Relaxed structures: Fm-3m AgBr(100) on R3m InSe(0001)

5 cells of AgBr(100) on 6 of InSe(0001), with [011] along [1-210]; the film is strained by +3.0% and −0.9% in the plane and −0.8% along its normal. The learned potential PET-MAD placed the film on the substrate, for up to three pairs of terminations. DFT then relaxed up to 6 Å on each side of the interface, with the rest of the substrate held and the rest of the film rigid, and the same atoms of each slab alone.

The interface (40 Ag, 40 Br, 36 In and 36 Se atoms), relaxed in r2SCAN+rVV10:
152
Lattice="4.022 0 0 0 20.8989 0 0 0 60.48" pbc="T T F"
Se 0.005 0.006 7.597
Se 2.016 3.489 7.597
Se 0.005 6.972 7.597
Se 2.016 10.455 7.597
Se 0.005 13.938 7.597
Se 2.016 17.422 7.597
In 0.005 2.328 8.87
In 2.016 5.812 8.87
In 0.005 9.295 8.87
In 2.016 12.778 8.87
In 0.005 16.261 8.87
In 2.016 19.744 8.87
In 0 2.322 11.665
In 2.011 5.805 11.665
In 0 9.288 11.665
In 2.011 12.772 11.665
In 0 16.255 11.665
In 2.011 19.738 11.665
Se 0 0 12.936
Se 2.011 3.483 12.936
Se 0 6.966 12.936
Se 2.011 10.45 12.936
Se 0 13.933 12.936
Se 2.011 17.416 12.936
Se 0 2.322 16.04
Se 2.011 5.805 16.04
Se 0 9.288 16.04
Se 2.011 12.772 16.04
Se 0 16.255 16.04
Se 2.011 19.738 16.04
In 2.011 1.161 17.31
In 0 4.644 17.31
In 2.011 8.127 17.31
In 0 11.611 17.31
In 2.011 15.094 17.31
In 0 18.577 17.31
In 2.011 1.161 20.098
In 0 4.644 20.098
In 2.011 8.127 20.098
In 0 11.611 20.098
In 2.011 15.094 20.098
In 0 18.577 20.098
Se 0 2.322 21.368
Se 2.011 5.805 21.368
Se 0 9.288 21.368
Se 2.011 12.772 21.368
Se 0 16.255 21.368
Se 2.011 19.738 21.368
Se 2.011 1.161 24.473
Se 0 4.644 24.473
Se 2.011 8.127 24.473
Se 0 11.611 24.473
Se 2.011 15.094 24.473
Se 0 18.577 24.473
In 2.015 3.48 25.748
In 4.018 6.97 25.748
In 2.014 10.456 25.738
In 4.018 13.935 25.718
In 2.015 17.414 25.721
In 4.017 20.894 25.738
In 2.041 10.502 28.524
In 3.978 13.966 28.476
In 2.049 17.4 28.484
In 3.978 20.851 28.528
In 2.047 3.453 28.555
In 3.983 6.986 28.553
Se 1.957 15.092 29.744
Se 1.952 1.111 29.812
Se 0.053 4.646 29.822
Se 1.957 8.182 29.81
Se 0.042 11.672 29.777
Se 0.049 18.519 29.774
Ag 0.968 0.57 32.814
Br 3.169 2.583 32.844
Ag 1.107 4.612 32.794
Ag 0.958 8.642 32.809
Br 2.562 10.814 32.842
Ag 0.815 12.832 32.829
Ag 0.911 17.251 32.837
Br 2.582 19.317 32.833
Br 3.13 6.642 32.852
Br 3.43 15.076 32.87
Br 0.908 0.447 35.697
Ag 2.968 2.526 35.683
Br 1.03 4.611 35.684
Ag 2.966 6.698 35.69
Br 0.898 8.78 35.693
Ag 2.976 10.879 35.66
Br 0.985 12.961 35.719
Ag 2.964 15.064 35.655
Br 0.989 17.171 35.724
Ag 2.983 19.248 35.654
Ag 0.961 0.435 38.527
Br 2.972 2.525 38.527
Ag 0.961 4.615 38.527
Br 2.972 6.705 38.527
Ag 0.961 8.794 38.527
Br 2.972 10.884 38.527
Ag 0.961 12.974 38.527
Br 2.972 15.064 38.527
Ag 0.961 17.154 38.527
Br 2.972 19.244 38.527
Br 0.961 0.435 41.374
Ag 2.972 2.525 41.374
Br 0.961 4.615 41.374
Ag 2.972 6.705 41.374
Br 0.961 8.794 41.374
Ag 2.972 10.884 41.374
Br 0.961 12.974 41.374
Ag 2.972 15.064 41.374
Br 0.961 17.154 41.374
Ag 2.972 19.244 41.374
Ag 0.961 0.435 44.222
Br 2.972 2.525 44.222
Ag 0.961 4.615 44.222
Br 2.972 6.705 44.222
Ag 0.961 8.794 44.222
Br 2.972 10.884 44.222
Ag 0.961 12.974 44.222
Br 2.972 15.064 44.222
Ag 0.961 17.154 44.222
Br 2.972 19.244 44.222
Br 0.961 0.435 47.069
Ag 2.972 2.525 47.069
Br 0.961 4.615 47.069
Ag 2.972 6.705 47.069
Br 0.961 8.794 47.069
Ag 2.972 10.884 47.069
Br 0.961 12.974 47.069
Ag 2.972 15.064 47.069
Br 0.961 17.154 47.069
Ag 2.972 19.244 47.069
Br 2.978 2.536 49.863
Br 2.978 6.716 49.863
Br 2.978 10.896 49.863
Br 2.978 15.076 49.863
Br 2.978 19.256 49.863
Ag 0.971 0.445 50.053
Ag 0.971 4.625 50.053
Ag 0.971 8.805 50.053
Ag 0.971 12.985 50.053
Ag 0.971 17.165 50.053
Ag 2.974 2.541 52.627
Ag 2.974 6.72 52.627
Ag 2.974 10.9 52.627
Ag 2.974 15.08 52.627
Ag 2.974 19.26 52.627
Br 0.96 0.452 52.891
Br 0.96 4.632 52.891
Br 0.96 8.811 52.891
Br 0.96 12.991 52.891
Br 0.96 17.171 52.891

The strained slab of Fm-3m AgBr(100) alone (40 Ag and 40 Br atoms), relaxed in r2SCAN+rVV10:
80
Lattice="4.022 0 0 0 20.8989 0 0 0 33.6" pbc="T T F"
Br 2.483 3.022 6.718
Br 2.321 6.964 6.734
Br 3.568 11.208 6.7
Br 2.374 15.42 6.675
Br 3.634 19.638 6.69
Ag 0.316 5.142 7.14
Ag 1.548 9.489 7.226
Ag 0.366 13.718 7.245
Ag 0.401 1.264 7.288
Ag 1.623 17.937 7.266
Ag 2.911 6.679 9.539
Ag 3.018 2.55 9.645
Ag 2.944 10.847 9.574
Ag 2.975 15.042 9.57
Ag 3.005 19.242 9.588
Br 1.194 0.42 9.782
Br 0.912 4.595 9.807
Br 0.76 8.759 9.798
Br 1.156 12.944 9.792
Br 0.763 17.122 9.785
Ag 0.949 0.429 12.586
Br 2.96 2.519 12.586
Ag 0.949 4.609 12.586
Br 2.96 6.698 12.586
Ag 0.949 8.788 12.586
Br 2.96 10.878 12.586
Ag 0.949 12.968 12.586
Br 2.96 15.058 12.586
Ag 0.949 17.148 12.586
Br 2.96 19.238 12.586
Br 0.949 0.429 15.434
Ag 2.96 2.519 15.434
Br 0.949 4.609 15.434
Ag 2.96 6.698 15.434
Br 0.949 8.788 15.434
Ag 2.96 10.878 15.434
Br 0.949 12.968 15.434
Ag 2.96 15.058 15.434
Br 0.949 17.148 15.434
Ag 2.96 19.238 15.434
Ag 0.949 0.429 18.281
Br 2.96 2.519 18.281
Ag 0.949 4.609 18.281
Br 2.96 6.698 18.281
Ag 0.949 8.788 18.281
Br 2.96 10.878 18.281
Ag 0.949 12.968 18.281
Br 2.96 15.058 18.281
Ag 0.949 17.148 18.281
Br 2.96 19.238 18.281
Br 0.949 0.429 21.128
Ag 2.96 2.519 21.128
Br 0.949 4.609 21.128
Ag 2.96 6.698 21.128
Br 0.949 8.788 21.128
Ag 2.96 10.878 21.128
Br 0.949 12.968 21.128
Ag 2.96 15.058 21.128
Br 0.949 17.148 21.128
Ag 2.96 19.238 21.128
Br 2.967 2.53 23.922
Br 2.967 6.71 23.922
Br 2.967 10.89 23.922
Br 2.967 15.07 23.922
Br 2.967 19.249 23.922
Ag 0.959 0.439 24.112
Ag 0.959 4.619 24.112
Ag 0.959 8.799 24.112
Ag 0.959 12.979 24.112
Ag 0.959 17.158 24.112
Ag 2.962 2.534 26.686
Ag 2.962 6.714 26.686
Ag 2.962 10.894 26.686
Ag 2.962 15.074 26.686
Ag 2.962 19.254 26.686
Br 0.948 0.446 26.95
Br 0.948 4.625 26.95
Br 0.948 8.805 26.95
Br 0.948 12.985 26.95
Br 0.948 17.165 26.95
